Relaxed surfaces of Sc2Cr3O12 (R-3)

Miller indices refer to the conventional cell with roughly a = 9.1 Å, c = 23.0 Å. A slab's termination, or an adsorbate's site, needn't be the most stable one. Unless it was free, the lattice is the bulk crystal's, which may come from another functional.

A (0001) slab (12 Cr, 48 O and 8 Sc atoms), relaxed in r2SCAN+rVV10:
68
Lattice="8.9923 0 0 -4.4962 7.7876 0 0 0 29.5895" pbc="T T F"
O 4.424 0.873 7.732
O 6.024 3.395 7.732
O 3.04 3.52 7.732
Sc 0 0 7.984
O 1.771 0.674 8.183
O 7.523 1.197 8.183
O 4.194 5.917 8.183
Cr 3.36 0.409 8.782
Cr 6.958 2.705 8.782
Cr 3.17 4.674 8.782
O -0.728 3.665 9.045
O 1.686 5.324 9.045
O -0.958 6.586 9.045
O 3.566 1.207 10.199
O 6.164 2.485 10.199
O 3.758 4.096 10.199
Sc 0 5.192 10.218
Sc 4.496 2.596 11.437
O 0.838 3.725 11.454
O -1.689 5.199 11.454
O 0.851 6.651 11.454
O 5.446 1.219 12.672
O 2.829 2.462 12.672
O 5.213 4.106 12.672
Cr 1.298 2.994 12.838
Cr -2.552 5.167 12.838
Cr 1.255 7.415 12.838
O 0.306 1.719 13.133
O -3.161 6.663 13.133
O 2.855 7.193 13.133
O 1.241 4.069 14.069
O -1.593 4.679 14.069
O 0.352 6.828 14.069
Sc 0 0 14.256
Sc 0 5.192 15.333
O 1.593 0.513 15.521
O 7.752 1.123 15.521
O 4.144 6.152 15.521
O -0.306 3.473 16.457
O 1.641 5.786 16.457
O -1.335 6.316 16.457
Cr 2.552 0.025 16.751
Cr 7.695 2.198 16.751
Cr 3.242 5.565 16.751
O 3.779 1.085 16.917
O 6.163 2.73 16.917
O 3.547 3.972 16.917
O -0.838 1.467 18.135
O 3.645 6.329 18.135
O -2.807 7.78 18.135
Sc 4.496 2.596 18.152
Sc 0 0 19.372
O 5.234 1.096 19.391
O 2.828 2.707 19.391
O 5.426 3.985 19.391
O 0.728 1.527 20.545
O -3.538 6.393 20.545
O 2.81 7.655 20.545
Cr 5.822 0.518 20.808
Cr 2.034 2.487 20.808
Cr 5.633 4.783 20.808
O 1.469 3.995 21.406
O -1.771 4.518 21.406
O 0.302 7.063 21.406
Sc 0 5.192 21.605
O 5.952 1.672 21.857
O 2.968 1.797 21.857
O 4.569 4.319 21.857
